Relaxed point defects in Zr2NiFe3 (R-3m)

Each is one defect in a periodic cell, named by the atoms that it adds and removes. Nearby atoms may have rearranged, and its site needn't be the most stable one. Unless it was free, the lattice is the bulk crystal's, which may come from another functional.

One Zr vacancy (Fe24Ni8Zr15, net moment 0.2 μB), relaxed in r2SCAN:
47
Lattice="4.9322 -8.5428 0 -9.8644 0 0 4.9322 -2.8476 -8.2639" pbc="T T T"
Ni -2.469 -7.121 -8.249
Ni 2.469 -7.121 -8.249
Ni 0 -2.844 -8.249
Zr 0 -8.506 -7.703
Zr 4.932 -8.543 -7.717
Zr -2.434 -4.29 -7.703
Zr 2.434 -4.29 -7.703
Fe 1.24 -10.675 -6.296
Fe 8.625 -10.675 -6.296
Fe 4.932 -4.279 -6.296
Fe -2.457 -8.542 -6.184
Fe 2.457 -8.542 -6.184
Fe -3.694 -6.399 -6.184
Fe -1.23 -6.405 -6.181
Fe 1.23 -6.405 -6.181
Fe 3.694 -6.399 -6.184
Fe 0 -4.275 -6.181
Fe -1.237 -2.144 -6.184
Fe 1.237 -2.144 -6.184
Zr 4.932 -8.543 -4.631
Zr 0 -8.955 -4.539
Zr -2.823 -4.065 -4.539
Zr 2.823 -4.065 -4.539
Ni 2.517 -9.937 -4.126
Ni 7.347 -9.937 -4.126
Ni 4.932 -5.754 -4.126
Ni 0 -5.695 -4.141
Zr -2.364 -7.06 -3.65
Zr 2.364 -7.06 -3.65
Zr 0 -2.965 -3.65
Fe 3.711 -9.248 -2.095
Fe 6.153 -9.248 -2.095
Fe 0 -7.132 -2.052
Fe 4.932 -7.133 -2.095
Fe -1.244 -4.977 -2.052
Fe 1.244 -4.977 -2.052
Fe -1.26 -9.241 -2.046
Fe 1.26 -9.241 -2.046
Fe -3.701 -5.014 -2.046
Fe 3.701 -5.014 -2.046
Fe -2.441 -2.831 -2.046
Fe 2.441 -2.831 -2.046
Zr -4.932 -2.848 -0.773
Zr -2.473 -7.123 -0.54
Zr 2.473 -7.123 -0.54
Zr 0 -2.84 -0.54
Ni 4.932 -8.543 -0.062

One Fe vacancy (Fe23Ni8Zr16, net moment 0.9 μB), relaxed in r2SCAN:
47
Lattice="4.9322 -8.5428 0 -9.8644 0 0 4.9322 -2.8476 -8.2639" pbc="T T T"
Ni 2.466 -7.133 -8.243
Zr -2.466 -4.278 -7.769
Zr -0.014 -8.549 -7.736
Zr 4.946 -8.549 -7.736
Zr 2.466 -4.251 -7.671
Fe 1.234 -10.68 -6.207
Fe 3.698 -10.68 -6.207
Fe 2.466 -8.543 -6.198
Fe 7.398 -8.543 -6.198
Fe -1.232 -6.406 -6.205
Fe 1.234 -6.406 -6.189
Fe 3.698 -6.406 -6.189
Fe 6.164 -6.406 -6.205
Fe 0 -4.271 -6.198
Fe 4.932 -4.271 -6.198
Fe -6.164 -2.137 -6.191
Fe 1.232 -2.137 -6.191
Zr -0.014 -8.537 -4.66
Zr 4.946 -8.537 -4.66
Zr -2.466 -4.291 -4.724
Zr 2.466 -4.265 -4.627
Ni 2.466 -9.953 -4.152
Ni -4.927 -5.689 -4.129
Ni -0.005 -5.689 -4.129
Ni 2.466 -1.427 -4.128
Zr -2.466 -7.094 -3.594
Zr 2.466 -7.124 -3.607
Zr -4.911 -2.838 -3.616
Zr -0.021 -2.838 -3.616
Fe 0 -7.119 -2.066
Fe 4.932 -7.119 -2.066
Fe -6.152 -4.979 -2.063
Fe 1.22 -4.979 -2.063
Fe 2.466 -2.848 -2.066
Fe -6.152 -0.716 -2.069
Fe -3.685 -0.738 -2.086
Fe -1.247 -0.738 -2.086
Fe 1.22 -0.716 -2.069
Fe -3.685 -4.957 -2.046
Fe -1.247 -4.957 -2.046
Zr -2.466 -7.115 -0.525
Zr 2.466 -7.144 -0.538
Zr -4.911 -2.857 -0.516
Zr -0.021 -2.857 -0.516
Ni 2.466 -4.268 -0.004
Ni -4.927 -0.006 -0.003
Ni -0.005 -0.006 -0.003

One Ni vacancy (Fe24Ni7Zr16), relaxed in r2SCAN:
47
Lattice="4.9322 -8.5428 0 -9.8644 0 0 4.9322 -2.8476 -8.2639" pbc="T T T"
Zr 0 -8.533 -7.723
Zr 4.932 -8.543 -7.732
Zr -2.458 -4.276 -7.723
Zr 2.458 -4.276 -7.723
Fe 1.228 -10.681 -6.225
Fe 3.696 -10.676 -6.196
Fe 6.169 -10.676 -6.196
Fe 8.636 -10.681 -6.225
Fe 2.467 -8.547 -6.196
Fe 7.398 -8.547 -6.196
Fe -1.238 -6.41 -6.199
Fe 1.238 -6.41 -6.199
Fe 3.703 -6.406 -6.196
Fe 6.161 -6.406 -6.196
Fe 0 -4.266 -6.199
Fe 4.932 -4.266 -6.225
Zr 0 -8.544 -4.657
Zr -2.467 -4.271 -4.657
Zr 2.467 -4.271 -4.657
Zr 4.932 -8.543 -4.65
Ni -4.932 -5.693 -4.132
Ni 0 -5.695 -4.132
Ni -7.397 -1.425 -4.132
Ni -2.468 -1.425 -4.132
Zr -2.467 -7.12 -3.607
Zr 2.467 -7.12 -3.607
Zr -4.932 -2.848 -3.614
Zr 0 -2.846 -3.607
Fe 0 -7.124 -2.066
Fe -6.162 -4.985 -2.068
Fe -3.703 -4.985 -2.068
Fe -1.238 -4.981 -2.066
Fe 1.238 -4.981 -2.066
Fe -7.398 -2.844 -2.068
Fe -2.467 -2.844 -2.068
Fe -6.168 -0.714 -2.068
Fe -3.696 -0.714 -2.068
Fe -4.932 -7.125 -2.039
Fe -8.636 -0.709 -2.039
Fe -1.228 -0.709 -2.039
Zr -2.458 -7.114 -0.54
Zr 2.458 -7.114 -0.54
Zr 0 -2.857 -0.54
Zr -4.932 -2.848 -0.532
Ni 0 -8.54 0
Ni -2.464 -4.273 0
Ni 2.464 -4.273 0
